Relaxed surfaces of ZrTi3As4 (P3m1)

Miller indices refer to the conventional cell with roughly a = 3.7 Å, c = 12.3 Å. A slab's termination, or an adsorbate's site, needn't be the most stable one. Unless it was free, the lattice is the bulk crystal's, which may come from another functional.

A (10-10) slab (16 As, 12 Ti and 4 Zr atoms), relaxed in r2SCAN with the first 16 atoms held:
32
Lattice="3.6935 0 0 0 12.2396 0 0 0 28.8608" pbc="T T F"
As 0 1.758 11.765
Ti 0 6.115 11.765
Ti 0 9.28 11.765
As 1.847 4.723 12.831
As 1.847 10.638 12.831
Zr 0 0.004 13.897
Ti 0 3.334 13.897
As 0 7.691 13.897
As 1.847 1.758 14.963
Ti 1.847 6.115 14.963
Ti 1.847 9.28 14.963
As 0 4.723 16.03
As 0 10.638 16.03
Zr 1.847 0.004 17.096
Ti 1.847 3.334 17.096
As 1.847 7.691 17.096
As 0 7.658 7.667
Ti 1.847 6.22 8.807
Ti 1.847 9.119 8.774
As 0 4.586 9.532
As 0 10.764 9.46
Ti 1.847 3.4 10.809
As 1.847 7.694 10.826
Zr 1.847 12.163 10.765
As 0 1.752 18.076
Ti 0 6.044 18.053
Ti 0 9.373 18.092
As 1.847 4.855 19.338
As 1.847 10.555 19.406
Ti 0 3.232 20.09
Zr 0 0.136 20.172
As 1.847 1.809 21.261

A (10-11) slab (16 As, 12 Ti and 4 Zr atoms), relaxed in r2SCAN with the first 15 atoms held:
32
Lattice="3.6935 0 0 1.8467 12.6507 0 0 0 28.5716" pbc="T T F"
As 3.693 12.464 11.788
As 1.847 8.944 11.97
As 3.693 5.824 12.256
Ti 1.847 4.029 12.889
Zr 3.693 10.228 13.407
As 3.693 2.413 13.569
Ti 1.847 7.091 13.689
Ti 1.847 0.8 14.249
As 1.847 11.656 14.882
As 3.693 8.135 15.064
As 1.847 5.015 15.351
Ti 3.693 3.22 15.984
Zr 1.847 9.419 16.502
As 1.847 1.604 16.664
Ti 3.693 6.283 16.784
Ti 1.847 8.608 8.237
As 3.693 10.159 8.66
As 1.847 6.359 9.107
Ti 3.693 4.754 10.071
As 1.847 3.039 10.329
Ti 3.693 7.929 10.354
Zr 1.847 10.977 10.382
Ti 3.693 1.61 11.291
Ti 3.693 0.015 17.343
As 3.693 10.885 17.889
As 1.847 7.239 18.316
As 3.693 4.214 18.398
Ti 1.847 2.469 18.915
Zr 3.693 8.801 19.513
As 3.693 0.933 19.884
Ti 3.693 11.817 20.211
As 1.847 10.141 20.993

A (01-11) slab (16 As, 12 Ti and 4 Zr atoms), relaxed in r2SCAN with the first 13 atoms held:
32
Lattice="3.6935 0 0 -1.8467 12.6507 0 0 0 28.4805" pbc="T T F"
As 1.847 11.64 11.913
Ti 0 6.994 12.025
Zr 1.847 0.813 12.538
As 0 2.779 13.127
As 1.847 5.918 13.408
As 0 9.059 13.689
Ti 1.847 10.866 14.319
Ti 0 4.844 14.791
As 0 12.449 15.008
Ti 1.847 7.803 15.12
Zr 0 1.621 15.633
As 1.847 3.588 16.221
As 0 6.726 16.503
As 0 7.483 7.646
Ti 1.847 9.174 8.357
As 0 10.944 8.612
Ti 1.847 6.392 9.112
Zr 0 0.014 9.547
As 1.847 1.925 10.043
As 0 5.004 10.222
As 1.847 8.305 10.709
Ti 0 10.081 11.193
Ti 1.847 4.028 11.666
As 1.847 9.909 16.784
Ti 0 11.722 17.313
Ti 1.847 5.677 18.103
Ti 0 8.578 18.062
As 0 0.503 18.3
Zr 1.847 2.404 18.541
As 0 4.192 19.459
As 1.847 8.008 19.702
Ti 0 6.49 20.186

A (01-12) slab (16 As, 12 Ti and 4 Zr atoms), relaxed in r2SCAN with the first 14 atoms held:
32
Lattice="3.6935 0 0 0 13.8106 0 0 0 26.6821" pbc="T T F"
As 0 9.78 11.494
Ti 1.847 11.682 11.703
As 1.847 6.655 11.924
As 0 13.379 12.019
Zr 1.847 1.485 12.22
As 0 3.534 12.353
Ti 1.847 8.876 13.17
Ti 0 5.918 13.513
As 1.847 11.261 14.329
Ti 0 13.163 14.538
As 0 8.137 14.759
As 1.847 1.05 14.854
Zr 0 2.967 15.055
As 1.847 5.015 15.188
Ti 1.847 6.244 8.261
As 1.847 8.607 8.572
As 1.847 12.068 8.923
As 0 4.864 9.017
Ti 0 10.368 9.131
Zr 0 0.08 9.492
As 1.847 2.021 9.557
Ti 0 7.385 10.197
Ti 1.847 4.402 10.669
Ti 0 10.385 16.002
Ti 1.847 7.413 16.513
As 0 12.762 17.105
Ti 1.847 0.751 17.243
Zr 1.847 4.288 17.695
As 1.847 9.951 17.659
As 0 2.395 17.909
As 0 6.218 18.185
Ti 0 8.584 18.438
